Relaxed structures: NbSi on amorphous Al2O3

The learned potential PET-MAD made the oxide and the electrode by melting and quenching. DFT then relaxed the atoms toward forces of 0.1 eV/Å.

A periodic stack of oxide and electrode (Al58Nb38O87Si38), relaxed in r2SCAN:
221
Lattice="10.5 0 0 0 10.5 0 0 0 28.3683" pbc="T T T"
O 8.526 2.292 0.212
O 0.535 6.534 0.261
O 4.08 10.033 0.338
Al 1.295 2.857 0.37
O 6.132 6.612 0.415
O 8.746 5.669 0.538
Al 8.057 9.997 0.527
O 8.574 8.211 0.585
O 3.011 2.327 0.67
Al 4.371 1.15 0.791
O 10.424 3.842 1.031
Al 4.803 5.665 1.093
O 1.495 9.253 1.084
O 0.626 1.317 1.386
O 3.17 6.23 1.399
Al 7.146 7.615 1.415
Al 10.175 5.468 1.646
O 6.573 9.213 1.591
O 8.175 0.481 2.042
Al 8.751 2.168 1.959
O 5.377 1.154 2.245
O 7.409 3.288 2.513
O 5.459 5.004 2.551
Al 1.68 9.372 2.788
O 0.8 6.118 2.87
Al 6.558 10.405 2.867
Al 2.487 6.393 2.984
O 7.12 6.904 3.042
Al 7.346 5.012 3.115
Al 0.664 1.182 3.161
Al 6.054 2.41 3.26
O 9.105 5.311 3.276
O 2.369 0.379 3.419
O 9.841 2.373 3.371
O 0.075 9.927 3.463
O 2.438 8.027 3.699
O 3.036 5.127 4.051
O 6.876 1.152 4.23
Al 4.852 4.85 4.227
O 5.794 9.271 4.202
O 4.777 3.06 4.26
Al 10.311 6.028 4.346
Al 6.313 7.583 4.443
O 6.735 4.657 4.755
O 1.081 1.861 4.982
Al 10.206 2.962 5.014
O 4.992 6.516 4.969
Al 10.272 9.379 5.103
Al 2.295 0.639 5.197
O 0.096 7.597 5.154
O 0.493 4.608 5.276
Al 2.11 8.102 5.513
Al 2.271 4.829 5.661
Al 5.019 9.945 5.716
O 3.953 0.892 5.765
O 1.406 9.706 5.806
Al 7.49 1.257 5.864
O 8.683 2.691 5.883
O 8.908 10.146 5.898
Al 4.576 2.575 5.968
O 7.226 7.677 5.952
O 3.842 8.663 6.087
Al 7.381 3.927 6.244
O 2.503 6.518 6.29
O 3.476 3.844 6.393
O 6.263 2.553 6.527
Al 4.231 6.983 6.504
O 6.499 10.376 6.621
Al 7.752 9.157 6.774
O 7.766 5.175 7.317
Al 7.066 6.689 7.563
O 5.295 6.766 7.834
O 7.985 8.188 8.227
Si 0.776 2.1 8.536
Si 2.722 0.939 9.214
Si 4.689 9.975 9.352
Si 2.878 3.47 9.811
Si 0.68 4.145 9.86
Nb 4.958 7.48 9.91
Si 7.39 8.167 9.865
Si 9.674 1.195 10.025
Si 6.774 3.639 10.374
Nb 4.744 1.845 10.587
Si 7.399 1.368 10.662
Si 0.22 9.712 10.834
Nb 2.734 9.581 11.021
Nb 4.637 4.911 11.207
Nb 1.394 1.817 11.322
Nb 7.129 5.927 11.429
Si 2.891 6.985 11.367
Nb 9.192 3.504 11.651
Si 8.763 8.488 11.666
Nb 6.242 9.72 11.653
Si 9.592 6.096 12.223
Si 1.169 4.259 12.369
Nb 9.138 0.582 12.599
Si 5.145 7.096 12.697
Nb 6.507 2.644 12.913
Si 3.728 3.229 13.009
Si 1.31 0.096 13.201
Nb 3.98 0.703 13.241
Nb 0.406 8.109 13.267
Nb 2.832 5.72 13.617
Nb 3.196 8.628 13.579
Si 8.002 4.749 13.833
Nb 7.733 7.455 13.847
Si 5.728 9.021 14.033
Nb 5.516 4.969 14.207
Nb 1.311 2.499 14.316
Si 9.072 2.545 14.337
Nb 6.953 0.666 14.687
Nb 10.427 5.438 14.654
Nb 9.863 10.488 15.185
Nb 4.358 2.384 15.54
Si 1.821 7.284 15.518
Si 9.614 7.832 15.617
Si 4.578 10.23 15.646
Nb 4.625 7.158 15.705
Nb 2.044 10.283 15.694
Nb 7.1 3.061 16.145
Nb 7.863 5.94 16.321
Nb 7.221 8.995 16.348
Nb 2.473 4.796 16.369
Si 5.363 4.898 16.735
Si 2.033 2.253 16.948
Nb 9.847 3.314 16.928
Si 8.37 0.911 17.121
Si 5.996 0.996 17.319
Si 0.374 8.989 17.277
Nb 0.179 6.274 17.541
Si 5.096 8.875 17.632
Nb 3.594 0.344 18.015
Nb 2.752 7.877 17.961
Si 8.523 7.643 18.223
Nb 4.496 3.014 18.306
Nb 0.214 0.867 18.362
Si 7.481 4.395 18.369
Si 3.855 5.593 18.409
Nb 6.107 6.814 18.636
Nb 1.479 4.028 18.913
Nb 7.27 9.744 18.99
Nb 7.217 2.079 19.477
Si 2.416 1.807 19.693
Si 9.726 2.873 19.787
Si 1.558 6.69 19.774
Nb 10.295 8.673 19.829
Si 4.483 8.928 19.842
Si 2.067 9.891 19.999
Si 9.187 0.488 20.429
O 2.18 5.276 20.57
Al 6.251 5.042 20.72
O 5.964 1.711 21.11
O 6.444 6.746 21.19
O 9.219 7.575 21.3
O 4.809 4.313 21.55
O 7.304 4.019 21.734
Al 3.372 5.27 21.867
Al 0.143 6.744 21.861
O 6.982 9.16 21.91
Al 9.055 3.814 22.075
Al 6.304 0.261 22.153
Al 5.213 8.054 22.159
Al 7.762 7.616 22.286
Al 5.813 3.028 22.462
O 10.237 5.12 22.525
O 3.787 6.917 22.468
O 4.82 9.822 22.793
O 0.981 7.507 23.178
O 2.391 4.953 23.282
O 6.757 1.532 23.408
O 4.163 2.054 23.529
O 9.086 3.136 23.649
O 6.24 7.251 23.639
O 8.713 7.344 23.826
Al 2.527 6.79 23.928
Al 4.038 0.248 23.993
Al 0.771 4.695 23.999
O 5.732 3.993 24.07
Al 5.578 5.726 24.439
O 2.377 0.62 24.54
Al 8.08 2.06 24.509
Al 2.712 2.415 24.613
O 1.118 3.097 24.715
Al 10.289 7.423 24.714
O 2.865 8.466 24.873
Al 5.345 2.385 25.048
O 0.942 6.087 25.109
O 3.987 6.208 25.058
O 0.053 9.184 25.146
Al 7.543 7.564 25.197
Al 1.704 9.712 25.35
O 5.072 0.521 25.396
O 9.373 1.195 25.407
O 7.649 9.384 25.498
O 6.94 2.313 25.84
O 6.663 6.087 25.833
O 3.8 2.93 25.909
Al 10.455 2.541 25.979
Al 3.968 7.656 26.028
Al 9.23 10.03 26.011
O 9.127 7.307 26.281
Al 6.144 9.987 26.344
O 5.419 8.432 26.413
O 9.689 3.953 26.535
O 1.794 9.935 27.076
O 0.843 1.838 27.324
Al 6.309 5.451 27.406
O 2.969 7.451 27.488
Al 6.954 2.208 27.638
O 6.97 0.293 27.689
Al 3.775 3.343 27.661
O 7.172 4.045 27.737
O 9.571 10.161 27.764
O 2.163 4.299 27.88
O 4.654 4.903 27.88
Al 9.471 7.054 27.961
O 5.229 2.245 28.054
Al 8.932 3.998 28.074
Al 2.148 6.019 28.184
Al 0.666 0.249 28.276
Al 2.776 9.071 28.253

A periodic stack of oxide and electrode (Al58Nb38O87Si38), relaxed in r2SCAN:
221
Lattice="10.5 0 0 0 10.5 0 0 0 28.0244" pbc="T T T"
O 10.111 0.747 0.04
O 7.32 2.262 0.328
O 2.622 1.515 0.408
O 7.002 7.347 0.458
O 2.363 9.627 0.458
Al 2.342 7.762 0.615
O 4.256 7.843 0.784
Al 8.456 0.981 0.851
Al 0.54 9.797 0.873
O 5.302 3.481 1.106
Al 7.121 3.972 1.17
O 0.487 2.975 1.284
Al 1.611 4.468 1.355
O 2.403 6.179 1.454
O 0.727 8.111 1.573
Al 2.776 0.452 1.844
O 0.076 5.209 2.059
Al 7.368 7.094 2.227
O 6.837 5.434 2.284
O 1.073 0.236 2.425
Al 4.68 8.254 2.447
O 8.85 0.506 2.45
O 8.16 3.47 2.502
Al 9.89 3.626 2.494
Al 4.33 3.243 2.565
O 2.84 4.172 2.735
Al 0.174 6.855 2.667
O 3.804 1.603 2.916
O 6.397 8.437 2.919
O 3.818 9.698 2.893
Al 2.866 5.901 3.14
O 8.948 7.218 3.055
O 4.332 6.79 3.376
Al 10.231 0.825 3.454
O 10.25 2.592 3.896
O 5.39 3.693 3.919
Al 7.214 4.432 3.896
O 1.449 6.583 3.933
Al 4.321 0.424 4.117
O 6.074 0.384 4.592
O 9.119 5.018 4.589
Al 6.597 9.172 4.592
O 6.882 6.1 4.787
Al 8.623 6.747 4.851
Al 5.184 6.58 4.964
O 10.107 0.071 5.071
O 7.641 3.104 5.145
Al 9.406 3.419 5.258
O 5.16 8.344 5.309
O 8.043 8.541 5.3
Al 4.421 3.716 5.458
O 2.857 2.844 5.598
O 3.533 0.17 5.687
O 4.177 5.396 5.673
Al 1.312 6.704 5.741
O 10.139 7.39 5.705
Al 6.752 1.703 5.768
Al 9.643 9.057 5.921
O 2.431 7.936 6.215
Al 3.763 8.981 6.322
O 5.191 2.341 6.387
O 1.164 5.124 6.409
O 10.407 2.599 6.549
Al 9.704 0.933 6.687
O 7.991 0.972 6.686
Al 1.552 3.499 6.682
Al 3.552 1.631 6.883
O 10.094 9.852 7.468
O 2.547 2.789 7.991
Si 5.323 9.182 8.246
Si 6.221 5.174 8.586
Si 3.552 0.191 9.038
Si 7.439 9.481 9.263
Si 4.063 7.64 9.375
Nb 9.893 8.907 9.44
Si 8.191 4.594 9.593
Si 0.112 4.168 9.825
Nb 2.708 3.585 9.917
Nb 1.831 6.37 9.968
Si 2.121 9.076 10.132
Si 7.003 1.227 10.307
Si 4.473 5.543 10.317
Si 9.618 6.606 10.43
Nb 6.805 7.079 10.452
Si 4.527 1.758 10.665
Nb 5.274 9.746 10.792
Nb 6.117 3.728 11.085
Si 0.218 0.067 11.25
Nb 8.847 2.659 11.393
Si 0.986 2.393 11.451
Nb 8.342 9.767 11.761
Si 8.108 5.241 12.029
Nb 3.75 7.766 12
Si 2.915 5.259 12.112
Nb 0.693 8.002 12.19
Nb 0.292 5.067 12.272
Si 6.312 8.266 12.745
Nb 3.154 2.707 12.839
Nb 6.155 1.469 12.859
Nb 5.61 5.719 12.965
Si 4.593 9.965 13.344
Si 8.689 1.302 13.546
Nb 0.334 2.842 14.044
Nb 8.38 7.191 14.044
Si 2.478 8.675 13.98
Nb 10.33 9.81 13.95
Nb 8.156 3.924 14.286
Nb 2.459 5.917 14.536
Nb 5.145 3.514 14.605
Si 1.854 0.937 14.67
Nb 7.181 9.894 14.693
Si 10.337 5.322 14.832
Si 0.43 7.557 14.962
Nb 4.903 7.827 15.036
Si 2.643 3.263 15.267
Si 6.932 1.843 15.425
Si 6.466 5.627 15.513
Nb 4.259 0.774 15.59
Nb 9.663 1.1 16.011
Nb 1.921 9.469 16.317
Si 7.17 8.127 16.433
Si 9.923 3.704 16.593
Nb 4.031 4.69 16.894
Nb 8.72 6.061 16.87
Nb 9.693 8.715 16.907
Si 3.352 7.28 17.048
Nb 1.152 5.854 17.209
Nb 1.479 2.299 17.291
Nb 7.441 3.634 17.346
Nb 7.421 0.22 17.425
Si 5.305 2.228 17.416
Nb 5.061 9.265 17.518
Nb 5.846 6.472 17.913
Si 3.047 0.441 18.183
Si 0.461 0.089 18.275
Si 9.336 2.003 18.468
Si 2.399 4.09 18.93
Si 10.016 7.046 18.914
Nb 7.639 8.171 19.004
Nb 1.759 8.411 19.044
Si 3.587 6.228 19.186
Nb 10.151 4.25 19.323
Nb 5.061 4.053 19.387
Si 7.787 5.49 19.41
Si 1.339 6.059 20.081
Al 3.467 0.312 20.686
O 4.807 1.694 20.843
O 2.227 9.493 20.944
O 7.761 8.498 21.023
O 7.71 0.766 21.071
O 10.287 3.32 21.309
Al 9.067 1.986 21.401
O 10.164 0.597 21.523
O 4.955 4.145 21.496
O 2.438 1.626 21.614
O 4.873 9.856 21.584
Al 6.049 0.742 21.683
Al 8.782 9.832 21.653
Al 7.58 6.883 21.847
Al 3.865 2.776 21.938
Al 0.92 9.964 21.984
O 5.716 6.954 22.079
Al 1.261 2.865 22.155
O 10.201 8.696 22.234
O 2.528 4.072 22.474
O 7.435 5.081 22.522
Al 5.683 5.261 22.557
Al 4.867 8.419 22.592
O 8.569 2.411 23.145
O 6.264 1.258 23.339
O 8.38 9.962 23.369
O 8.153 7.316 23.507
Al 8.379 4.107 23.643
O 4.148 2.648 23.742
O 3.432 8.368 23.66
O 1.324 10.263 23.726
O 0.886 2.523 23.889
Al 9.438 8.517 23.878
Al 3.415 4.217 23.996
O 5.805 8.777 24.069
Al 7.936 0.964 24.189
O 4.942 5.144 24.175
O 9.807 4.715 24.49
Al 1.954 8.797 24.499
Al 0.69 1.029 24.805
Al 5.304 1.743 24.805
O 0.454 7.91 24.769
Al 7.116 7.916 24.842
Al 0.709 3.857 25.032
Al 4.401 9.229 25.133
O 7.501 4.144 25.207
O 2.277 4.707 25.233
O 9.529 0.683 25.293
O 4.247 0.475 25.421
O 8.502 8.688 25.621
O 6.834 0.931 25.651
Al 5.857 4.83 25.753
O 6.729 6.558 25.985
O 2.799 9.166 25.989
O 1.637 1.268 26.244
O 5.276 3.123 26.2
Al 8.992 4.415 26.273
O 10.406 3.338 26.542
Al 0.281 7.434 26.479
O 5.532 8.79 26.538
O 9.551 6.195 26.726
Al 9.23 10.056 26.679
Al 2.808 5.359 26.861
O 4.556 5.792 26.87
Al 3.048 0.332 26.997
Al 6.294 10.357 26.962
O 1.859 6.87 27.083
Al 7.942 6.49 27.306
O 10.443 8.925 27.329
Al 5.369 7.307 27.53
Al 1.064 2.292 27.739
O 7.799 4.762 27.711
O 5.005 0.681 27.843
Al 5.58 2.342 27.796
O 2.175 4.045 27.777
O 7.819 10.167 27.812

A periodic stack of oxide and electrode (Al58Nb38O87Si38), relaxed in r2SCAN:
221
Lattice="10.5 0 0 0 10.5 0 0 0 28.3945" pbc="T T T"
O 8.367 8.255 0.233
O 0.62 0.516 0.317
O 6.118 10.41 0.405
O 8.261 1.687 0.516
O 5.786 7.261 0.573
Al 6.5 5.697 0.818
Al 6.676 8.728 0.82
Al 9.442 6.991 0.888
Al 9.792 1.216 1.21
Al 2.098 1.229 1.387
O 4.943 4.849 1.437
Al 3.378 5.838 1.351
Al 1.931 8.521 1.532
O 8.074 6.131 1.705
Al 7.09 0.739 1.818
O 0.437 7.452 1.834
O 5.965 2.048 2.075
O 3.112 2.584 2.074
O 3.2 7.45 2.268
O 2.229 10.135 2.296
O 0.568 1.884 2.376
Al 4.806 3.26 2.416
O 2.107 5.042 2.38
O 6.865 9.456 2.493
O 8.836 0.631 2.621
Al 0.96 6.197 3.115
Al 8.211 5.748 3.397
Al 2.364 3.453 3.458
O 9.962 5.356 3.559
Al 10.069 1.185 3.743
O 7.196 4.417 3.835
O 4.081 3.927 3.94
Al 2.196 0.011 4.035
Al 3.528 7.64 4.126
Al 6.822 8.734 4.105
O 8.081 7.38 4.157
O 5.373 7.722 4.283
O 2.535 1.696 4.446
O 1.628 7.234 4.381
O 0.489 10.374 4.558
O 9.59 2.517 4.714
O 1.393 4.195 4.791
O 3.285 9.365 4.768
Al 10.11 4.213 5.005
O 5.303 1.979 5.489
Al 4.226 4.666 5.515
O 3.738 6.365 5.475
O 6.921 9.955 5.487
Al 7.202 4.134 5.568
Al 3.632 1.927 5.814
O 8.723 5.199 5.807
Al 8.555 6.995 5.849
Al 5.391 6.973 5.998
O 5.815 5.102 6.112
Al 1.19 7.277 6.136
O 9.982 7.97 6.127
Al 6.572 1.105 6.241
Al 0.094 9.681 6.227
O 7.667 2.566 6.42
Al 9.411 2.131 6.529
O 7.036 7.497 6.506
O 3.248 3.546 6.565
Al 3.347 9.5 6.62
Al 1.587 4.222 6.674
O 1.674 8.899 6.744
O 9.615 0.46 6.792
O 0.045 3.423 6.812
O 4.788 8.518 6.866
O 3.25 0.716 7.019
O 1.332 5.86 7.035
Al 6.489 9.098 7.233
O 6.237 0.314 7.807
Nb 3.245 1.755 9.052
Si 7.399 7.996 9.37
Si 5.445 6.546 9.502
Si 0.868 0.307 9.625
Nb 5.352 0.403 9.749
Si 9.087 6.331 9.655
Si 4.262 8.594 10.029
Si 3.128 4.234 10.072
Si 9.392 3.859 10.309
Nb 10.064 8.755 10.524
Nb 1.298 2.545 10.827
Nb 0.843 5.726 10.765
Si 2.055 8.146 10.844
Si 7.603 9.898 10.787
Nb 9.301 1.238 11.071
Nb 7.168 5.415 11.194
Si 3.482 0.972 11.445
Si 7.387 2.91 11.542
Nb 3.819 6.245 11.53
Nb 6.239 7.991 11.85
Nb 4.812 3.351 12.022
Si 9.185 6.958 12.124
Nb 1.061 10.198 12.317
Si 2.166 4.235 12.62
Nb 3.833 9.187 12.605
Nb 6.136 0.773 12.652
Nb 9.656 4.434 12.879
Si 0.312 2.096 13.204
Si 5.655 5.765 13.218
Nb 1.585 6.866 13.198
Nb 8.562 9.518 13.212
Si 8.515 1.724 13.513
Nb 2.769 1.674 13.779
Nb 7.026 3.807 14.166
Nb 7.735 6.85 14.238
Si 6.119 9.078 14.23
Si 0.09 8.591 14.355
Si 5.114 2.208 14.617
Nb 3.874 4.572 14.571
Si 2.269 9.662 14.564
Si 10.181 6.076 14.945
Nb 4.243 7.445 14.921
Nb 1.017 3.819 15.073
Nb 10.416 0.634 15.287
Nb 7.232 0.6 15.486
Si 2.111 6.138 15.683
Nb 4.421 10.447 15.767
Si 8.778 2.579 16.008
Si 5.87 5.629 16.068
Si 3.238 2.692 16.182
Si 9.177 8.974 16.249
Nb 8.392 5.048 16.515
Si 2.102 0.597 16.648
Nb 1.501 8.505 16.64
Nb 6.739 8.196 16.776
Nb 5.947 2.99 16.958
Nb 0.444 2.629 17.487
Nb 3.393 5.022 17.628
Nb 0.419 5.727 17.559
Si 4.254 7.688 17.59
Nb 8.499 0.496 17.937
Si 5.747 0.143 17.965
Si 8.428 3.177 18.373
Si 0.629 0.277 18.503
Nb 3.331 1.88 18.528
Si 8.551 6.628 18.496
Nb 6.052 6.004 18.874
Si 1.98 7.217 18.902
Nb 10.191 8.435 18.879
Nb 2.834 9.597 19.028
Si 7.421 8.637 19.236
Si 6.628 1.848 19.341
Si 1.651 4.01 19.313
Si 5.081 3.666 19.371
Nb 9.771 4.775 19.811
Si 3.829 6.408 19.941
O 10.182 8.705 21.154
O 2.396 9.574 21.289
Al 8.386 9.609 21.332
O 9.465 0.548 21.488
Al 8.08 1.782 21.509
O 6.706 5.774 21.547
O 9.463 5.751 21.649
O 3.243 6.249 21.641
Al 0.658 10.235 21.723
O 9.285 3.215 21.759
O 1.313 1.55 21.855
Al 3.285 8.144 21.909
O 5.089 8.543 21.947
O 4.629 1.101 21.995
O 7.14 0.231 22.053
Al 7.954 4.64 22.139
O 6.947 3.104 22.224
Al 6.41 7.324 22.248
Al 9.604 7.41 22.188
Al 2.978 1.612 22.33
O 3.606 3.324 22.41
O 8.002 8.16 22.427
Al 5.552 10.183 22.5
Al 5.307 2.7 22.602
Al 0.288 2.81 22.6
Al 2.799 4.867 22.814
O 1.019 4.431 23.047
O 0.661 9.812 23.495
O 2.905 7.947 23.644
O 0.081 7.149 23.664
O 8.383 5.199 23.837
Al 10.229 5.425 23.921
O 2.806 1.066 24.009
O 5.915 6.978 24.005
O 5.174 10.031 24.199
O 0.134 2.185 24.279
O 5.477 2.253 24.321
O 3.517 5.321 24.311
Al 4.128 6.896 24.504
Al 1.304 8.29 24.504
Al 1.211 0.576 24.651
Al 4.308 1.005 24.942
Al 7.104 5.946 24.897
O 10.405 4.891 25.618
O 6.19 4.729 25.66
O 1.793 9.606 25.681
Al 5.36 3.271 25.783
Al 5.404 9.194 25.756
Al 0.08 2.995 25.927
O 3.756 2.576 26.01
O 1.586 6.99 25.965
O 4.261 7.811 26.059
O 8.219 6.589 26.164
O 6.957 8.99 26.345
O 1.064 1.371 26.355
O 4.593 0.096 26.474
O 8.995 3.24 26.748
O 9.927 9.19 26.669
Al 8.45 8.335 26.796
Al 8.888 5.1 26.951
Al 1.164 5.545 27.002
Al 2.442 2.316 27.062
O 1.406 3.733 27.135
Al 2.793 7.665 27.065
Al 0.877 9.976 27.202
O 6.024 2.36 27.264
Al 7.615 2.881 27.816
Al 5.015 0.977 27.917
O 10.124 5.898 28.02
O 7.467 4.633 28.137
O 2.67 6.158 28.119
O 2.06 8.836 28.195
O 3.226 1.339 28.334

A periodic stack of oxide and electrode (Al58Nb38O87Si38), relaxed in r2SCAN:
221
Lattice="10.5 0 0 0 10.5 0 0 0 27.8934" pbc="T T T"
O 8.158 0.431 0.161
Al 4.846 5.239 0.448
Al 7.581 7.185 0.603
O 8.187 2.842 0.688
O 5.36 3.479 0.698
O 5.836 6.635 0.706
O 3.193 5.489 1.029
O 4.533 0.851 1.139
O 3.67 8.663 1.137
O 0.557 6.654 1.233
Al 2.022 7.8 1.252
Al 2.883 10.377 1.277
Al 0.705 2.374 1.395
O 1.33 3.974 1.383
O 6.898 8.651 1.605
Al 6.863 3.273 1.736
Al 8.507 1.036 1.765
Al 5.219 8.116 1.926
O 2.157 1.452 2.005
O 1.412 9.399 1.992
O 8.353 6.838 2.276
O 6.947 1.594 2.54
Al 2.078 5.229 2.464
O 9.099 9.957 2.487
O 9.934 1.926 2.552
Al 5.397 0.785 2.684
Al 10.036 6.434 2.662
O 6.705 4.565 2.828
O 2.448 6.996 2.891
Al 8.117 8.549 2.885
O 5.212 9.621 3.168
Al 0.175 9.474 3.283
Al 2.825 2.387 3.384
O 5.113 7.044 3.429
O 3.161 4.143 3.469
O 0.506 5.258 3.577
O 4.394 1.717 3.792
O 9.918 7.894 3.78
Al 6.403 5.866 3.912
Al 10.352 1.748 4.254
Al 3.314 7.426 4.393
O 1.539 2.124 4.529
O 7.503 8.525 4.595
O 10.385 0.031 4.669
Al 5.852 9.227 4.784
Al 3.865 4.586 5.095
O 7.824 5.974 5.136
O 1.971 8.625 5.055
O 9.004 2.239 5.273
O 5.505 5.155 5.329
Al 0.985 5.269 5.298
O 2.719 5.927 5.35
O 6.097 0.395 5.38
Al 8.943 7.437 5.387
O 4.428 8.485 5.535
Al 4.751 1.715 5.594
Al 7.461 1.489 5.847
O 6.32 2.802 5.882
O 3.614 3.101 5.947
O 0.002 6.526 5.992
Al 7.045 4.489 6.101
O 3.299 0.67 6.194
O 0.831 3.82 6.242
Al 3.12 9.429 6.299
Al 9.848 0.036 6.422
Al 2.033 2.211 6.391
Al 0.894 7.986 6.373
O 9.794 8.77 6.491
O 0.389 1.396 6.902
Al 9.9 3.01 6.936
O 8.264 0.519 7.086
O 8.45 4.037 7.075
O 2.144 8.455 7.515
Si 2.617 2.843 8.932
Si 6.098 2.792 9.002
Si 4.995 10.159 9.011
Nb 7.4 0.707 9.05
Nb 8.336 4.064 9.282
Si 7.007 6.333 9.308
Nb 3 8.459 9.43
Si 2.619 0.467 9.531
Si 0.433 3.469 9.517
Si 10.211 5.718 10.049
Si 4.531 6.595 10.084
Si 9.334 1.858 10.441
Si 8.875 7.826 10.463
Si 5.737 4.537 10.557
Nb 4.415 2.079 10.739
Nb 6.32 8.456 10.666
Nb 2.633 4.883 10.767
Nb 10.141 9.964 10.809
Si 4.293 9.981 11.304
Si 7.776 0.091 11.44
Nb 1.304 1.677 11.352
Si 2.001 9.495 11.546
Nb 7.167 2.664 11.658
Nb 7.906 5.815 11.788
Nb 0.572 7.303 11.89
Nb 10.177 3.976 12.035
Nb 3.678 7.618 12.398
Si 3.165 3.143 12.625
Nb 8.476 8.488 13.044
Nb 9.187 1.484 13.236
Nb 5.436 4.689 13.261
Si 6.111 7.305 13.333
Nb 6.052 10.14 13.258
Si 5.298 2.05 13.443
Nb 3.196 0.59 13.541
Nb 1.959 5.21 13.471
Si 8.098 3.965 13.637
Nb 0.613 10.02 13.621
Si 9.785 6.018 13.776
Si 1.226 2.383 13.912
Si 1.845 7.696 14.422
Si 4.109 8.911 14.656
Si 8.079 10.36 14.958
Nb 3.819 3.24 15.107
Nb 7.587 6.04 15.178
Nb 4.13 6.382 15.296
Nb 9.934 3.619 15.393
Nb 7.089 2.402 15.501
Nb 9.856 8.307 15.517
Nb 6.443 8.502 15.811
Si 10.208 0.698 15.872
Si 1.865 4.712 15.984
Nb 4.843 0.477 16.084
Si 5.747 4.514 16.246
Nb 1.944 9.685 16.288
Nb 1.957 2.079 16.541
Si 10.081 5.992 16.502
Nb 1.83 6.988 17.322
Si 4.192 8.483 17.329
Si 8.261 7.58 17.481
Nb 8.308 10.246 17.458
Si 8.276 4.959 17.593
Si 4.473 2.427 17.682
Si 8.7 2.49 17.704
Nb 3.638 4.731 17.84
Nb 6.007 6.407 17.933
Si 6.529 1.428 18.07
Nb 0.397 4.143 18.06
Si 10.489 8.905 18.059
Si 3.083 0.439 18.297
Nb 0.319 0.993 18.518
Nb 6.463 3.852 18.96
Si 2.413 2.741 19.193
Nb 2.204 8.788 19.246
Si 3.821 6.841 19.34
Si 1.905 5.494 19.66
O 9.203 6.418 20.258
O 10.371 1.02 20.791
O 7.135 4.394 20.865
Al 10.029 7.661 21.108
Al 8.723 5.097 21.218
O 1.124 8.648 21.237
O 2.783 0.468 21.478
O 9.948 3.784 21.469
Al 1.079 10.454 21.458
Al 3.338 2.139 21.678
Al 9.382 2.101 21.779
O 4.786 3.228 21.771
O 7.668 2.163 22.034
Al 0.957 4.571 22.09
O 8.988 8.65 22.056
O 0.552 6.441 22.2
Al 6.464 3.432 22.347
O 2.388 3.56 22.314
O 6.179 7.649 22.319
Al 1.969 7.538 22.624
O 3.346 6.2 22.736
O 3.395 8.668 22.724
Al 3.904 4.497 22.774
O 8.649 5.73 22.945
Al 7.489 8.87 22.872
Al 4.596 7.455 23.085
O 5.882 5.086 23.212
O 1.207 10.494 23.246
Al 7.073 6.381 23.293
Al 3.029 10.319 23.288
O 6.925 10.347 23.438
O 3.851 1.357 23.492
O 9.488 1.532 23.503
Al 7.672 1.333 23.867
O 0.516 4.672 23.894
Al 10.27 6.329 23.911
O 6.421 2.622 24.087
O 1.092 7.705 24.242
O 7.555 7.765 24.337
Al 0.284 0.857 24.426
O 4.101 3.952 24.484
Al 4.779 2.313 24.603
O 4.975 7.071 24.823
O 3.071 9.633 25.058
O 1.034 2.246 25.294
Al 5.05 5.281 25.264
Al 0.327 3.881 25.437
O 9.7 6.252 25.582
Al 1.51 8.797 25.63
O 8.065 0.946 25.71
Al 6.466 7.732 25.732
O 0.576 10.327 25.837
O 6.748 5.664 25.884
O 9.128 3.585 26.072
O 4.76 1.486 26.21
Al 8.41 5.227 26.296
O 5.739 9.445 26.266
Al 4.169 10.255 26.267
O 1.047 4.92 26.735
Al 1.471 1.265 26.757
O 4.139 4.993 26.761
Al 7.444 10.035 26.751
O 7.701 8.24 26.987
Al 8.78 2.004 27.099
O 1.363 7.816 27.141
Al 0.112 6.436 27.272
O 2.723 0.093 27.392
O 2.708 2.668 27.435
Al 2.417 4.407 27.686
O 0.074 1.754 27.768
Al 4.363 2.173 27.826
O 8.825 5.986 27.835
